Relaxed crystal structures

Hf(CN2)2 (Pn-3m), relaxed in r2SCAN:
{"group": "Pn-3m", "origin": 2, "cell": {"a": 7.437}, "sites": [["Hf", "2a", 0.25, 0.25, 0.25], ["C", "4b", 0, 0, 0], ["N", "8e", 0.094, 0.094, 0.094]]}

Cd2Hf2(CN2)3N2 (R-3m), relaxed in r2SCAN:
{"group": "R-3m", "cell": {"a": 3.526, "c": 53.192}, "sites": [["Hf", "6c", 0, 0, 0.358], ["Cd", "6c", 0, 0, 0.2124], ["C", "6c", 0, 0, 0.0751], ["C", "3b", 0, 0, 0.5], ["N", "6c", 0, 0, 0.3174], ["N", "6c", 0, 0, 0.0521], ["N", "6c", 0, 0, 0.0982], ["N", "6c", 0, 0, 0.4769]]}

Cd2Hf(CN2)N2 (P-3m1), relaxed in r2SCAN:
{"group": "P-3m1", "cell": {"a": 3.39, "c": 11.192}, "sites": [["Hf", "1a", 0, 0, 0], ["Cd", "2d", "1/3", "2/3", 0.2771], ["C", "1b", 0, 0, 0.5], ["N", "2d", "1/3", "2/3", 0.0935], ["N", "2c", 0, 0, 0.3905]]}

Zn2Hf(CN2)N2 (P-3m1), relaxed in r2SCAN:
{"group": "P-3m1", "cell": {"a": 3.3, "c": 10.363}, "sites": [["Hf", "1a", 0, 0, 0], ["Zn", "2d", "1/3", "2/3", 0.282], ["C", "1b", 0, 0, 0.5], ["N", "2d", "1/3", "2/3", 0.1049], ["N", "2c", 0, 0, 0.3812]]}

GaHf2(CN2)N3 (P-6m2), relaxed in r2SCAN:
{"group": "P-6m2", "cell": {"a": 3.438, "c": 10.578}, "sites": [["Hf", "2h", "1/3", "2/3", 0.2423], ["Ga", "1e", "2/3", "1/3", 0], ["C", "1b", 0, 0, 0.5], ["N", "1c", "1/3", "2/3", 0], ["N", "2i", "2/3", "1/3", 0.1961], ["N", "2g", 0, 0, 0.3842]]}

NaHf(CN2)N (Cmme), relaxed in r2SCAN:
{"group": "Cmme", "cell": {"a": 6.581, "b": 10.862, "c": 5.583}, "sites": [["Na", "4a", 0.25, 0, 0], ["Hf", "4g", 0, 0.25, 0.1917], ["C", "4d", 0, 0, 0.5], ["N", "4e", 0.25, 0.25, 0], ["N", "8m", 0, 0.0687, 0.328]]}

Mg2Hf2(CN2)3N2 (R-3m), relaxed in r2SCAN:
{"group": "R-3m", "cell": {"a": 3.428, "c": 52.274}, "sites": [["Hf", "6c", 0, 0, 0.3594], ["Mg", "6c", 0, 0, 0.211], ["C", "6c", 0, 0, 0.078], ["C", "3b", 0, 0, 0.5], ["N", "6c", 0, 0, 0.317], ["N", "6c", 0, 0, 0.0546], ["N", "6c", 0, 0, 0.1015], ["N", "6c", 0, 0, 0.4765]]}
